Relaxed structures: Pm-3m Ca3PN(110) on Fm-3m SnTe(110)

1 cell of Ca3PN(110) on 1 of SnTe(110), with [001] along [1-10]; the film is strained by −4.6% and −4.6% in the plane and +2.5% along its normal. The learned potential PET-MAD placed the film on the substrate, for up to three pairs of terminations. DFT then relaxed up to 6 Å on each side of the interface, with the rest of the substrate held and the rest of the film rigid, and the same atoms of each slab alone.

The interface (21 Ca, 7 N, 7 P, 10 Sn and 10 Te atoms), relaxed in r2SCAN+rVV10:
55
Lattice="4.4811 0 0 0 6.3372 0 0 0 60.48" pbc="T T F"
Te 2.237 6.263 7.632
Sn 2.24 3.332 7.728
Te 4.478 3.12 9.74
Sn 0.003 6.334 9.665
Te 2.24 0 12.117
Sn 2.24 3.169 12.117
Sn 0 0 14.358
Te 0 3.169 14.358
Te 2.24 0 16.598
Sn 2.24 3.169 16.598
Sn 0 0 18.839
Te 0 3.169 18.839
Te 2.24 0 21.08
Sn 2.24 3.169 21.08
Sn 0.001 0.063 23.3
Te 4.48 3.151 23.314
Sn 2.239 3.225 25.554
Te 2.24 0.008 25.698
Te 4.479 3.141 27.769
Sn 4.48 0.204 27.878
Ca 2.237 2.213 30.038
Ca 4.477 4.636 30.741
N 2.236 4.163 31.213
P 4.477 1.165 31.581
Ca 2.236 5.965 32.778
Ca 2.235 2.905 33.144
Ca 4.476 1.024 34.638
N 2.236 1.095 34.684
P 4.476 4.256 34.885
Ca 2.236 2.658 36.398
Ca 2.236 5.827 36.398
P 4.476 1.074 38.101
N 2.236 4.242 38.101
Ca 4.476 4.242 38.101
Ca 2.236 2.658 39.803
Ca 2.236 5.827 39.803
N 2.236 1.074 41.505
Ca 4.476 1.074 41.505
P 4.476 4.242 41.505
Ca 2.236 2.658 43.207
Ca 2.236 5.827 43.207
P 4.476 1.074 44.909
N 2.236 4.242 44.909
Ca 4.476 4.242 44.909
Ca 2.236 2.658 46.611
Ca 2.236 5.827 46.611
P 4.475 4.269 48.176
Ca 4.476 1.028 48.318
N 2.235 1.085 48.322
Ca 2.233 2.869 49.84
Ca 2.235 5.899 50.119
P 4.471 1.125 51.382
N 2.233 4.078 51.861
Ca 4.475 4.611 52.151
Ca 2.232 2.073 52.845

The strained slab of Pm-3m Ca3PN(110) alone (21 Ca, 7 N and 7 P atoms), relaxed in r2SCAN+rVV10:
35
Lattice="4.4811 0 0 0 6.3372 0 0 0 35.84" pbc="T T F"
Ca 2.234 2.074 6.583
Ca 4.475 4.637 7.294
N 2.234 4.088 7.548
P 4.474 1.146 8.023
Ca 2.234 5.931 9.305
Ca 2.234 2.891 9.582
N 2.233 1.114 11.087
Ca 4.474 1.063 11.107
P 4.474 4.301 11.209
Ca 2.234 2.686 12.813
Ca 2.234 5.855 12.813
P 4.474 1.102 14.516
N 2.234 4.271 14.516
Ca 4.474 4.271 14.516
Ca 2.234 2.686 16.218
Ca 2.234 5.855 16.218
N 2.234 1.102 17.92
Ca 4.474 1.102 17.92
P 4.474 4.271 17.92
Ca 2.234 2.686 19.622
Ca 2.234 5.855 19.622
P 4.474 1.102 21.324
N 2.234 4.271 21.324
Ca 4.474 4.271 21.324
Ca 2.234 2.686 23.026
Ca 2.234 5.855 23.026
P 4.473 4.297 24.591
N 2.233 1.113 24.737
Ca 4.475 1.057 24.733
Ca 2.231 2.897 26.255
Ca 2.233 5.927 26.534
P 4.47 1.153 27.797
N 2.231 4.106 28.276
Ca 4.473 4.639 28.566
Ca 2.23 2.101 29.26
